Relaxed crystal structures

TiGe2F8 (C2/m), relaxed in r2SCAN+U+rVV10:
{"group": "C2/m", "cell": {"a": 9.153, "b": 7.035, "c": 5.028, "beta": 105.05}, "sites": [["Ti", "2a", 0, 0, 0], ["Ge", "4i", 0.3533, 0, 0.7223], ["F", "4i", 0.1253, 0, 0.755], ["F", "4i", 0.3906, 0, 0.1005], ["F", "8j", 0.1218, 0.188, 0.2123]]}

Ti4Ge7MoF32 (P1), relaxed in r2SCAN+U+rVV10:
{"group": "P1", "cell": {"a": 9.529, "b": 7.072, "c": 10.051, "alpha": 79.47, "beta": 106.46, "gamma": 100.97}, "sites": [["Mo", "1a", 0.3558, 0.0589, 0.8744], ["Ti", "1a", 0.0284, 0.9648, 0.0092], ["Ti", "1a", 0.4946, 0.5593, -0.013], ["Ti", "1a", -0.0283, 0.0446, 0.4944], ["Ti", "1a", 0.5187, 0.4627, 0.5095], ["Ge", "1a", 0.671, 1.0483, 0.1288], ["Ge", "1a", 0.866, 0.4834, 0.8731], ["Ge", "1a", 0.1698, 0.4943, 0.1492], ["Ge", "1a", 0.3476, -0.0253, 0.3871], ["Ge", "1a", 0.6525, -0.0224, 0.6595], ["Ge", "1a", 0.8383, 0.5302, 0.3437], ["Ge", "1a", 0.141, 0.5339, 0.6222], ["F", "1a", 0.1281, 1.0235, 0.86], ["F", "1a", 0.9435, 0.8652, 0.1484], ["F", "1a", 0.4829, 0.0008, 0.1449], ["F", "1a", 0.5908, 0.1097, 0.9279], ["F", "1a", 0.1633, 0.1485, 0.099], ["F", "1a", 0.1722, 0.7756, 0.0909], ["F", "1a", 0.8922, 0.1223, 0.9166], ["F", "1a", 0.9087, 0.7625, 0.8964], ["F", "1a", 0.6037, 0.5846, 0.865], ["F", "1a", 0.3593, 0.5298, 0.1102], ["F", "1a", 0.8663, 0.4296, 0.0555], ["F", "1a", 0.087, 0.4893, 0.9497], ["F", "1a", 0.622, 0.7557, 0.0869], ["F", "1a", 0.5939, 0.3811, 0.1138], ["F", "1a", 0.3795, 0.7589, 0.8794], ["F", "1a", 0.3594, 0.3565, 0.898], ["F", "1a", 0.0884, 0.0764, 0.378], ["F", "1a", 0.8429, 0.0582, 0.6176], ["F", "1a", 0.359, 0.9231, 0.5742], ["F", "1a", 0.5727, 0.996, 0.461], ["F", "1a", 0.1019, 0.2537, 0.5905], ["F", "1a", 0.0645, 0.8652, 0.6216], ["F", "1a", 0.8624, 0.2539, 0.3737], ["F", "1a", 0.828, 0.869, 0.4049], ["F", "1a", 0.6505, 0.4531, 0.3894], ["F", "1a", 0.3991, 0.4279, 0.6243], ["F", "1a", 0.9202, 0.5109, 0.5451], ["F", "1a", 0.1413, 0.6089, 0.4409], ["F", "1a", 0.658, 0.6427, 0.5968], ["F", "1a", 0.6249, 0.2532, 0.6311], ["F", "1a", 0.4231, 0.6367, 0.3787], ["F", "1a", 0.3914, 0.2586, 0.4047]]}

TiGe2F8 (C2/c), relaxed in r2SCAN+U+rVV10:
{"group": "C2/c", "cell": {"a": 12.949, "b": 6.787, "c": 9.751, "beta": 133.67}, "sites": [["Ti", "4e", 0, 0.1417, 0.25], ["Ge", "8f", 0.1381, 0.3214, 0.7099], ["F", "8f", 0.0489, 0.3666, 0.939], ["F", "8f", 0.1311, 0.3139, 0.3133], ["F", "8f", 0.1257, -0.0762, 0.3087], ["F", "8f", 0.0834, 0.1322, 0.5038]]}

Ti4Ge7MoF32 (Pm), relaxed in r2SCAN+U+rVV10:
{"group": "Pm", "cell": {"a": 9.575, "b": 6.983, "c": 10.11, "beta": 105.89}, "sites": [["Mo", "1a", 0.3555, 0, 0.8774], ["Ti", "1a", 0.0239, 0, -0.0029], ["Ti", "1b", 0.4942, 0.5, -0.0078], ["Ti", "1a", -0.0209, 0, 0.4933], ["Ti", "1b", 0.5218, 0.5, 0.5118], ["Ge", "1a", 0.647, 0, 0.1487], ["Ge", "1b", 0.875, 0.5, 0.865], ["Ge", "1b", 0.166, 0.5, 0.1388], ["Ge", "1a", 0.3641, 0, 0.3802], ["Ge", "1a", 0.6611, 0, 0.651], ["Ge", "1b", 0.8394, 0.5, 0.3517], ["Ge", "1b", 0.1305, 0.5, 0.6288], ["F", "1a", 0.1315, 0, 0.8593], ["F", "1a", 0.9219, 0, 0.1203], ["F", "1a", 0.4547, 0, 0.1417], ["F", "1a", 0.5877, 0, 0.9498], ["F", "2c", 0.1545, 0.191, 0.0907], ["F", "2c", 0.9038, 0.1885, 0.8898], ["F", "1b", 0.6056, 0.5, 0.8767], ["F", "1b", 0.3567, 0.5, 0.1084], ["F", "1b", 0.8845, 0.5, 0.0454], ["F", "1b", 0.0951, 0.5, 0.9416], ["F", "2c", 0.6017, 0.3155, 0.1081], ["F", "2c", 0.3699, 0.3056, 0.8891], ["F", "1a", 0.0901, 0, 0.378], ["F", "1a", 0.8488, 0, 0.6189], ["F", "1a", 0.378, 0, 0.5638], ["F", "1a", 0.5853, 0, 0.4535], ["F", "2c", 0.0898, 0.1882, 0.6061], ["F", "2c", 0.8526, 0.1913, 0.396], ["F", "1b", 0.6521, 0.5, 0.3839], ["F", "1b", 0.4095, 0.5, 0.6264], ["F", "1b", 0.9133, 0.5, 0.5495], ["F", "1b", 0.1288, 0.5, 0.4511], ["F", "2c", 0.6479, 0.3091, 0.6088], ["F", "2c", 0.4126, 0.3136, 0.396]]}

PbTi4Ge6MoF32 (Pm), relaxed in r2SCAN+U+rVV10:
{"group": "Pm", "cell": {"a": 9.788, "b": 7.032, "c": 9.852, "beta": 106.08}, "sites": [["Mo", "1a", 0.3552, 0, 0.8812], ["Pb", "1a", 0.6785, 0, 0.1845], ["Ti", "1a", 0.0191, 0, 0.9954], ["Ti", "1b", 0.4815, 0.5, 0.9938], ["Ti", "1a", 0.994, 0, 0.5038], ["Ti", "1b", 0.5109, 0.5, 0.5036], ["Ge", "1b", 0.8666, 0.5, 0.862], ["Ge", "1b", 0.1569, 0.5, 0.1435], ["Ge", "1a", 0.3701, 0, 0.3572], ["Ge", "1a", 0.6335, 0, 0.6697], ["Ge", "1b", 0.8445, 0.5, 0.3605], ["Ge", "1b", 0.1413, 0.5, 0.6291], ["F", "1a", 0.1341, 0, 0.8673], ["F", "1a", 0.8987, 0, 0.1088], ["F", "1a", 0.4298, 0, 0.1935], ["F", "1a", 0.5776, 0, 0.938], ["F", "2c", 0.1426, 0.187, 0.1028], ["F", "2c", 0.9086, 0.1922, 0.8877], ["F", "1b", 0.5925, 0.5, 0.8783], ["F", "1b", 0.3384, 0.5, 0.1043], ["F", "1b", 0.8734, 0.5, 0.0467], ["F", "1b", 0.0816, 0.5, 0.9408], ["F", "2c", 0.5833, 0.3189, 0.1171], ["F", "2c", 0.3631, 0.3044, 0.8879], ["F", "1a", 0.0784, 0, 0.3627], ["F", "1a", 0.8826, 0, 0.6239], ["F", "1a", 0.4398, 0, 0.6433], ["F", "1a", 0.577, 0, 0.4557], ["F", "2c", 0.1145, 0.19, 0.6031], ["F", "2c", 0.8602, 0.1905, 0.3942], ["F", "1b", 0.6597, 0.5, 0.4007], ["F", "1b", 0.3809, 0.5, 0.603], ["F", "1b", 0.9195, 0.5, 0.5597], ["F", "1b", 0.1132, 0.5, 0.44], ["F", "2c", 0.6179, 0.3104, 0.6175], ["F", "2c", 0.4151, 0.3138, 0.3745]]}

TiGe6NbMoF24 (P1), relaxed in r2SCAN+U+rVV10:
{"group": "P1", "cell": {"a": 9.549, "b": 9.687, "c": 6.902, "alpha": 99.35, "beta": 51.28, "gamma": 106.83}, "sites": [["Mo", "1a", -0.0044, 0.0059, -0.0052], ["Ti", "1a", 0.3268, 0.6643, 0.3437], ["Nb", "1a", 0.6694, 0.3302, 0.6685], ["Ge", "1a", 0.4102, 0.8938, 0.8308], ["Ge", "1a", 0.5358, 0.0575, 0.2268], ["Ge", "1a", 0.7918, 0.6035, 0.0897], ["Ge", "1a", 0.8761, 0.7813, 0.4915], ["Ge", "1a", 0.1619, 0.2375, 0.4657], ["Ge", "1a", 0.1876, 0.4082, 0.8863], ["F", "1a", 0.228, 0.9287, 0.8077], ["F", "1a", 0.7624, 0.0835, 0.1857], ["F", "1a", 0.1354, 0.2141, -0.0049], ["F", "1a", 0.8525, 0.8001, 0.994], ["F", "1a", 0.9095, 0.9537, 0.3379], ["F", "1a", 0.0803, 0.0603, 0.6524], ["F", "1a", 0.2917, -0.0316, 0.1353], ["F", "1a", 0.6575, 1.0105, 0.9039], ["F", "1a", 0.5587, 0.5924, 0.1671], ["F", "1a", 0.1345, 0.7445, 0.5076], ["F", "1a", 0.4894, 0.8561, 0.3108], ["F", "1a", 0.2019, 0.4801, 0.3511], ["F", "1a", 0.2924, 0.6314, 0.6294], ["F", "1a", 0.4062, 0.7023, 0.0314], ["F", "1a", 0.6934, 0.6728, 0.4188], ["F", "1a", 1.0392, 0.7193, 0.1828], ["F", "1a", 0.8716, 0.247, 0.5134], ["F", "1a", 0.458, 0.4094, 0.8235], ["F", "1a", 0.8169, 0.5167, 0.6414], ["F", "1a", 0.5155, 0.1407, 0.7049], ["F", "1a", 0.5993, 0.3068, 0.9883], ["F", "1a", 0.7313, 0.3622, 0.3572], ["F", "1a", 0.0096, 0.3139, 0.7848], ["F", "1a", 0.3356, 0.3382, 0.555]]}

Ti4Ge7TcF32 (Pm), relaxed in r2SCAN+U+rVV10:
{"group": "Pm", "cell": {"a": 9.573, "b": 7.049, "c": 9.819, "beta": 107.3}, "sites": [["Tc", "1a", 0.324, 0, 0.8081], ["Ti", "1a", 0.0163, 0, 0.0094], ["Ti", "1b", 0.487, 0.5, 0.9808], ["Ti", "1a", 0.9842, 0, 0.4879], ["Ti", "1b", 0.5232, 0.5, 0.5178], ["Ge", "1a", 0.6092, 0, 0.1228], ["Ge", "1b", 0.8715, 0.5, 0.87], ["Ge", "1b", 0.1724, 0.5, 0.1507], ["Ge", "1a", 0.3725, 0, 0.3848], ["Ge", "1a", 0.6829, 0, 0.67], ["Ge", "1b", 0.83, 0.5, 0.3425], ["Ge", "1b", 0.1292, 0.5, 0.633], ["F", "1a", 0.1241, 0, 0.8744], ["F", "1a", 0.8992, 0, 0.1221], ["F", "1a", 0.4075, 0, 0.0721], ["F", "1a", 0.5793, 0, 0.9255], ["F", "2c", 0.1411, 0.1909, 0.1123], ["F", "2c", 0.895, 0.1877, 0.8911], ["F", "1b", 0.6126, 0.5, 0.876], ["F", "1b", 0.357, 0.5, 0.1062], ["F", "1b", 0.8914, 0.5, 0.0587], ["F", "1b", 0.0945, 0.5, 0.9466], ["F", "2c", 0.5951, 0.315, 0.105], ["F", "2c", 0.3663, 0.3116, 0.8711], ["F", "1a", 0.0996, 0, 0.3756], ["F", "1a", 0.8614, 0, 0.6216], ["F", "1a", 0.3811, 0, 0.5794], ["F", "1a", 0.5887, 0, 0.4624], ["F", "2c", 0.1068, 0.18, 0.6136], ["F", "2c", 0.8607, 0.1915, 0.3927], ["F", "1b", 0.6469, 0.5, 0.384], ["F", "1b", 0.4048, 0.5, 0.628], ["F", "1b", 0.9112, 0.5, 0.5503], ["F", "1b", 0.1214, 0.5, 0.448], ["F", "2c", 0.6495, 0.3106, 0.619], ["F", "2c", 0.4114, 0.3117, 0.3984]]}

Ti4Ge7TcF32 (P1), relaxed in r2SCAN+U+rVV10:
{"group": "P1", "cell": {"a": 7.562, "b": 9.517, "c": 9.466, "alpha": 73.34, "beta": 86.13, "gamma": 68.41}, "sites": [["Tc", "1a", 0.7744, 0.1567, 0.3744], ["Ti", "1a", 1.0142, 0.0193, 0.0202], ["Ti", "1a", 0.5276, 0.5178, 0.0294], ["Ti", "1a", 0.2267, 0.2364, 0.4635], ["Ti", "1a", 0.7319, 0.7309, 0.48], ["Ge", "1a", 0.1134, 0.8746, 0.6323], ["Ge", "1a", 0.3433, 0.6139, 0.3802], ["Ge", "1a", 0.6346, 0.362, 0.6904], ["Ge", "1a", 0.4105, 0.1109, 0.1317], ["Ge", "1a", 0.9251, 0.6305, 0.1248], ["Ge", "1a", 0.1289, 0.3866, 0.8434], ["Ge", "1a", 0.6178, 0.8911, 0.8423], ["F", "1a", 0.9087, 0.1432, 0.1498], ["F", "1a", 0.1533, 0.906, 0.9002], ["F", "1a", 0.07, 0.9465, 0.4273], ["F", "1a", 0.8672, 0.0237, 0.628], ["F", "1a", 0.4128, 0.6372, 0.1641], ["F", "1a", 0.6583, 0.4117, 0.8901], ["F", "1a", 0.5675, 0.4382, 0.4192], ["F", "1a", 0.4079, 0.5254, 0.6531], ["F", "1a", 0.2677, 0.9899, 0.1061], ["F", "1a", 0.011, 0.8424, 0.1603], ["F", "1a", 1.0443, 0.2071, 0.8751], ["F", "1a", 0.7884, 0.064, 0.933], ["F", "1a", 0.7709, 0.4982, 0.1094], ["F", "1a", 0.5543, 0.331, 0.1715], ["F", "1a", 0.5324, 0.7072, 0.8921], ["F", "1a", 0.303, 0.5439, 0.9569], ["F", "1a", 0.1611, 0.3486, 0.5965], ["F", "1a", 0.5898, 0.8215, 0.6132], ["F", "1a", 0.3067, 0.1056, 0.3232], ["F", "1a", 0.8476, 0.6245, 0.3274], ["F", "1a", 0.3762, 0.2562, 0.8434], ["F", "1a", 0.8559, 0.7542, 0.8381], ["F", "1a", 0.1848, 0.2944, 0.0667], ["F", "1a", 0.6876, 0.804, 0.0688], ["F", "1a", 0.2161, 0.0517, 0.6083], ["F", "1a", 0.9606, 0.6934, 0.5545], ["F", "1a", 0.4895, 0.1684, 0.5006], ["F", "1a", 0.7515, 0.5232, 0.6079], ["F", "1a", -0.0237, 0.2774, 0.406], ["F", "1a", 0.7122, 0.9237, 0.3549], ["F", "1a", 0.2317, 0.4072, 0.3158], ["F", "1a", 0.4973, 0.7404, 0.3904]]}

Ti4Ge7TcF32 (Pm), relaxed in r2SCAN+rVV10:
{"group": "Pm", "cell": {"a": 9.58, "b": 7.046, "c": 9.815, "beta": 107.36}, "sites": [["Tc", "1a", 0.3236, 0, 0.8079], ["Ti", "1a", 0.0168, 0, 0.0094], ["Ti", "1b", 0.4867, 0.5, 0.9806], ["Ti", "1a", 0.9842, 0, 0.4876], ["Ti", "1b", 0.5233, 0.5, 0.518], ["Ge", "1a", 0.6092, 0, 0.1226], ["Ge", "1b", 0.8721, 0.5, 0.8701], ["Ge", "1b", 0.1731, 0.5, 0.151], ["Ge", "1a", 0.3729, 0, 0.3851], ["Ge", "1a", 0.6838, 0, 0.6704], ["Ge", "1b", 0.8292, 0.5, 0.3422], ["Ge", "1b", 0.1286, 0.5, 0.6329], ["F", "1a", 0.1244, 0, 0.8745], ["F", "1a", 0.8997, 0, 0.1216], ["F", "1a", 0.4078, 0, 0.0725], ["F", "1a", 0.5785, 0, 0.925], ["F", "2c", 0.1413, 0.1906, 0.1122], ["F", "2c", 0.8957, 0.1875, 0.891], ["F", "1b", 0.6118, 0.5, 0.8761], ["F", "1b", 0.3567, 0.5, 0.1061], ["F", "1b", 0.8912, 0.5, 0.0587], ["F", "1b", 0.0943, 0.5, 0.9466], ["F", "2c", 0.5944, 0.3153, 0.105], ["F", "2c", 0.3659, 0.3119, 0.8712], ["F", "1a", 0.0991, 0, 0.3755], ["F", "1a", 0.8614, 0, 0.6214], ["F", "1a", 0.3812, 0, 0.5797], ["F", "1a", 0.5885, 0, 0.4625], ["F", "2c", 0.1063, 0.1798, 0.6135], ["F", "2c", 0.8607, 0.1912, 0.3927], ["F", "1b", 0.6469, 0.5, 0.3841], ["F", "1b", 0.4052, 0.5, 0.6278], ["F", "1b", 0.9112, 0.5, 0.5502], ["F", "1b", 0.1214, 0.5, 0.448], ["F", "2c", 0.6495, 0.311, 0.619], ["F", "2c", 0.412, 0.312, 0.3983]]}

HfTi3Ge7TcF32 (Cm), relaxed in r2SCAN+rVV10:
{"group": "Cm", "cell": {"a": 9.833, "b": 14.203, "c": 9.6, "beta": 106.53}, "sites": [["Tc", "2a", 0.8162, 0, 0.3357], ["Ti", "2a", 1.0007, 0, 0.0093], ["Hf", "2a", 0.5114, 0, 0.0145], ["Ti", "4b", 0.9922, 0.2531, 0.4807], ["Ge", "2a", 0.1221, 0, 0.6152], ["Ge", "2a", 0.3655, 0, 0.3493], ["Ge", "2a", 0.6493, 0, 0.6422], ["Ge", "4b", 0.1489, 0.2328, 0.1584], ["Ge", "4b", 0.8637, 0.2513, 0.8566], ["F", "2a", 0.8766, 0, 0.1276], ["F", "2a", 0.1372, 0, 0.9193], ["F", "2a", 0.0701, 0, 0.4147], ["F", "2a", 0.9259, 0, 0.5879], ["F", "2a", 0.3816, 0, 0.1522], ["F", "2a", 0.6349, 0, 0.889], ["F", "2a", 0.5745, 0, 0.4093], ["F", "2a", 0.461, 0, 0.6198], ["F", "4b", 0.1092, 0.0939, 0.1468], ["F", "4b", 0.8991, 0.0931, 0.8935], ["F", "4b", 0.6294, 0.0914, 0.1595], ["F", "4b", 0.3903, 0.1023, 0.9028], ["F", "4b", 0.8746, 0.2766, 0.5875], ["F", "4b", 0.1123, 0.2321, 0.3441], ["F", "4b", 0.0484, 0.2519, 0.8646], ["F", "4b", 0.946, 0.246, 0.0785], ["F", "4b", 0.0949, 0.1585, 0.5955], ["F", "4b", 0.1224, 0.3445, 0.5767], ["F", "4b", 0.871, 0.1614, 0.3697], ["F", "4b", 0.9023, 0.3473, 0.3422]]}

Ti3Ge7TcSiF32 (Cm), relaxed in r2SCAN+rVV10:
{"group": "Cm", "cell": {"a": 9.737, "b": 13.96, "c": 9.543, "beta": 106.98}, "sites": [["Tc", "2a", 0.8163, 0, 0.3264], ["Si", "2a", -0.001, 0, 0.012], ["Ti", "2a", 0.5097, 0, 0.0139], ["Ti", "4b", 0.9922, 0.2534, 0.4812], ["Ge", "2a", 0.1203, 0, 0.6223], ["Ge", "2a", 0.3649, 0, 0.3406], ["Ge", "2a", 0.6517, 0, 0.6387], ["Ge", "4b", 0.1458, 0.2321, 0.1568], ["Ge", "4b", 0.8644, 0.2484, 0.8596], ["F", "2a", 0.8859, 0, 0.1167], ["F", "2a", 0.1173, 0, 0.9214], ["F", "2a", 0.072, 0, 0.4186], ["F", "2a", 0.9202, 0, 0.5848], ["F", "2a", 0.3865, 0, 0.1475], ["F", "2a", 0.6248, 0, 0.8996], ["F", "2a", 0.5818, 0, 0.41], ["F", "2a", 0.4606, 0, 0.6137], ["F", "4b", 0.1008, 0.0858, 0.134], ["F", "4b", 0.9014, 0.0869, 0.9066], ["F", "4b", 0.6246, 0.0893, 0.1495], ["F", "4b", 0.3944, 0.0978, 0.9118], ["F", "4b", 0.877, 0.2839, 0.5888], ["F", "4b", 0.1112, 0.224, 0.3446], ["F", "4b", 0.0522, 0.2493, 0.8721], ["F", "4b", 0.9405, 0.2452, 0.0808], ["F", "4b", 0.0926, 0.1586, 0.6021], ["F", "4b", 0.1305, 0.3438, 0.5735], ["F", "4b", 0.8639, 0.162, 0.3709], ["F", "4b", 0.9058, 0.3471, 0.3365]]}

Ti4SnGe6TcF32 (Cm), relaxed in r2SCAN+rVV10:
{"group": "Cm", "cell": {"a": 9.779, "b": 14.23, "c": 9.651, "beta": 107.33}, "sites": [["Tc", "2a", 0.8114, 0, 0.3281], ["Sn", "2a", 0.6721, 0, 0.6641], ["Ti", "2a", 0.9963, 0, 0.0047], ["Ti", "2a", 0.508, 0, 0.0135], ["Ti", "4b", 0.9924, 0.2508, 0.4839], ["Ge", "2a", 0.124, 0, 0.6153], ["Ge", "2a", 0.3757, 0, 0.3576], ["Ge", "4b", 0.1466, 0.2328, 0.1614], ["Ge", "4b", 0.8646, 0.2601, 0.8587], ["F", "2a", 0.8783, 0, 0.1275], ["F", "2a", 0.1246, 0, 0.906], ["F", "2a", 0.0703, 0, 0.4147], ["F", "2a", 0.9236, 0, 0.5848], ["F", "2a", 0.3826, 0, 0.1216], ["F", "2a", 0.6152, 0, 0.8811], ["F", "2a", 0.5799, 0, 0.3919], ["F", "2a", 0.4429, 0, 0.5774], ["F", "4b", 0.1071, 0.0957, 0.1369], ["F", "4b", 0.8856, 0.092, 0.8908], ["F", "4b", 0.6263, 0.0872, 0.138], ["F", "4b", 0.3988, 0.0977, 0.8979], ["F", "4b", 0.88, 0.2778, 0.5944], ["F", "4b", 0.1069, 0.2252, 0.3458], ["F", "4b", 0.052, 0.25, 0.874], ["F", "4b", 0.9419, 0.2493, 0.0795], ["F", "4b", 0.0961, 0.1562, 0.5999], ["F", "4b", 0.1294, 0.3401, 0.5781], ["F", "4b", 0.8636, 0.1603, 0.3766], ["F", "4b", 0.9036, 0.3452, 0.3479]]}

Ti3Ge7WTcF32 (Cm), relaxed in r2SCAN+U+rVV10:
{"group": "Cm", "cell": {"a": 9.851, "b": 14.103, "c": 9.439, "beta": 76.75}, "sites": [["Tc", "2a", 0.6367, 0, 0.3396], ["W", "2a", 0.9968, 0, 0.0078], ["Ti", "2a", 0.501, 0, 0.0219], ["Ti", "4b", 0.7523, 0.2539, 0.4798], ["Ge", "2a", 0.8159, 0, 0.6105], ["Ge", "2a", 0.1931, 0, 0.345], ["Ge", "2a", 0.3268, 0, 0.6461], ["Ge", "4b", 0.0691, 0.2401, 0.1572], ["Ge", "4b", 0.9378, 0.2426, 0.8534], ["F", "2a", 0.8097, 0, 0.1322], ["F", "2a", 0.1871, 0, 0.9007], ["F", "2a", 0.8568, 0, 0.4094], ["F", "2a", 0.6306, 0, 0.5902], ["F", "2a", 0.3073, 0, 0.1543], ["F", "2a", 0.6733, 0, 0.9125], ["F", "2a", 0.3703, 0, 0.4154], ["F", "2a", 0.1509, 0, 0.6255], ["F", "4b", 0.0491, 0.0939, 0.1474], ["F", "4b", 0.9425, 0.0946, 0.8747], ["F", "4b", 0.5403, 0.0886, 0.1633], ["F", "4b", 0.4408, 0.0963, 0.9222], ["F", "4b", 0.5818, 0.2796, 0.5872], ["F", "4b", 0.9404, 0.2319, 0.3434], ["F", "4b", 0.1171, 0.2414, 0.8665], ["F", "4b", 0.9059, 0.2376, 0.0771], ["F", "4b", 0.7961, 0.1588, 0.5963], ["F", "4b", 0.8361, 0.3448, 0.5765], ["F", "4b", 0.6839, 0.1615, 0.3702], ["F", "4b", 0.7337, 0.3469, 0.3386]]}

TiGe6NbMoF24 (C2/c), relaxed in r2SCAN+U+rVV10:
{"group": "C2/c", "cell": {"a": 9.176, "b": 21.85, "c": 10.143, "beta": 104.32}, "sites": [["Mo", "4e", 0, 0.6652, 0.25], ["Ti", "4e", 0, 0.0015, 0.25], ["Nb", "4e", 0, 0.3302, 0.25], ["Ge", "8f", 0.3465, 0.6563, 0.1087], ["Ge", "8f", 0.3518, 0.0106, 0.1118], ["Ge", "8f", 0.3787, 0.324, 0.1061], ["F", "8f", 0.1315, 0.6604, 0.1122], ["F", "8f", 0.1218, 0.7354, 0.3699], ["F", "8f", 0.1323, 0.5998, 0.3699], ["F", "8f", 0.379, 0.665, 0.2921], ["F", "8f", 0.1232, 0.0104, 0.1272], ["F", "8f", 0.1263, 0.0658, 0.3549], ["F", "8f", 0.1179, 0.9437, 0.352], ["F", "8f", 0.3888, 0.0081, 0.2986], ["F", "8f", 0.1222, 0.3264, 0.1219], ["F", "8f", 0.1261, 0.3927, 0.3463], ["F", "8f", 0.1266, 0.2711, 0.3589], ["F", "8f", 0.3923, 0.3266, 0.2967]]}

TiGe6NbMoF24 (P-1), relaxed in r2SCAN+U+rVV10:
{"group": "P-1", "cell": {"a": 9.62, "b": 10.839, "c": 9.9, "alpha": 82.37, "beta": 104.59, "gamma": 77.32}, "sites": [["Mo", "2i", 0.3209, 0.3369, 0.2494], ["Ti", "2i", 0.0068, 0.9913, 0.2524], ["Nb", "2i", 0.6783, 0.6614, 0.2504], ["Ge", "2i", 0.66, 0.3289, 0.1197], ["Ge", "2i", 0.0066, 0.2853, 0.3985], ["Ge", "2i", 0.3205, 0.0337, 0.0922], ["Ge", "2i", 0.6179, 0.0282, 0.3802], ["Ge", "2i", 0.0611, 0.6698, 0.0945], ["Ge", "2i", 0.2983, 0.6426, 0.3939], ["F", "2i", 0.4514, 0.3578, 0.1171], ["F", "2i", 0.1924, 0.3215, 0.3858], ["F", "2i", 0.3901, 0.4744, 0.3546], ["F", "2i", 0.2528, 0.1995, 0.1403], ["F", "2i", 0.4818, 0.1872, 0.3944], ["F", "2i", 0.1609, 0.4885, 0.1037], ["F", "2i", 0.7186, 0.2701, 0.3084], ["F", "2i", 0.9245, 0.3641, 0.2129], ["F", "2i", 0.1496, -0.0011, 0.1338], ["F", "2i", 0.894, 0.9915, 0.3711], ["F", "2i", 0.0855, 0.1261, 0.3362], ["F", "2i", 0.9451, 0.8679, 0.1604], ["F", "2i", 0.1695, 0.868, 0.3784], ["F", "2i", 0.8731, 0.1223, 0.1128], ["F", "2i", 0.4261, 0.9724, 0.2904], ["F", "2i", 0.5916, 0.0939, 0.1954], ["F", "2i", 0.8049, 0.6514, 0.1314], ["F", "2i", 0.5452, 0.6633, 0.3649], ["F", "2i", 0.7421, 0.7995, 0.3183], ["F", "2i", 0.6104, 0.5196, 0.174], ["F", "2i", 0.825, 0.5359, 0.3989], ["F", "2i", 0.5203, 0.7793, 0.104], ["F", "2i", 0.097, 0.6137, 0.298], ["F", "2i", 0.2589, 0.7044, 0.1914]]}

TiGe6NbMoF24 (P-1), relaxed in r2SCAN+U+rVV10:
{"group": "P-1", "cell": {"a": 9.504, "b": 10.906, "c": 9.926, "alpha": 83.14, "beta": 104.12, "gamma": 76.67}, "sites": [["Mo", "2i", 0.9941, 0.0059, 0.2494], ["Ti", "2i", 0.672, 0.6582, 0.2679], ["Nb", "2i", 0.3332, 0.3357, 0.2377], ["Ge", "2i", 0.3485, 0.9763, 0.1159], ["Ge", "2i", 0.664, 0.9717, 0.3949], ["Ge", "2i", 0.9834, 0.7043, 0.1036], ["Ge", "2i", 0.2807, 0.6862, 0.392], ["Ge", "2i", 0.7242, 0.3351, 0.0996], ["Ge", "2i", 0.9925, 0.3135, 0.392], ["F", "2i", 0.1308, 0.0071, 0.1195], ["F", "2i", 0.8566, 0.9991, 0.3807], ["F", "2i", 0.0703, 0.1463, 0.3469], ["F", "2i", 0.9132, 0.8682, 0.1533], ["F", "2i", 0.1498, 0.8546, 0.3964], ["F", "2i", 0.8378, 0.156, 0.1003], ["F", "2i", 0.3989, 0.9325, 0.3046], ["F", "2i", 0.5873, 0.038, 0.2068], ["F", "2i", 0.8045, 0.6746, 0.1365], ["F", "2i", 0.5633, 0.6514, 0.3909], ["F", "2i", 0.742, 0.8002, 0.348], ["F", "2i", 0.6176, 0.5339, 0.1779], ["F", "2i", 0.8447, 0.5481, 0.3883], ["F", "2i", 0.525, 0.7889, 0.132], ["F", "2i", 0.0824, 0.6407, 0.3002], ["F", "2i", 0.2633, 0.7448, 0.2092], ["F", "2i", 0.4538, 0.334, 0.1149], ["F", "2i", 0.1937, 0.3381, 0.3601], ["F", "2i", 0.3904, 0.4729, 0.3131], ["F", "2i", 0.265, 0.1975, 0.1651], ["F", "2i", 0.4806, 0.2155, 0.3867], ["F", "2i", 0.1659, 0.4535, 0.1021], ["F", "2i", 0.7487, 0.2764, 0.2867], ["F", "2i", 0.9233, 0.3748, 0.1923]]}
